Relaxed crystal structures

SrMg2Ga2N4 (Cm), relaxed in r2SCAN:
{"group": "Cm", "cell": {"a": 11.745, "b": 3.339, "c": 8.31, "beta": 134.86}, "sites": [["Sr", "2a", 0, 0, 0], ["Mg", "2a", 0.1823, 0, 0.5488], ["Mg", "2a", 0.6424, 0, 0.8178], ["Ga", "2a", 0.3727, 0, 0.1779], ["Ga", "2a", 0.8181, 0, 0.4563], ["N", "2a", 0.2605, 0, 0.8577], ["N", "2a", 0.4048, 0, 0.6373], ["N", "2a", 0.5976, 0, 0.3474], ["N", "2a", 0.785, 0, 0.1925]]}
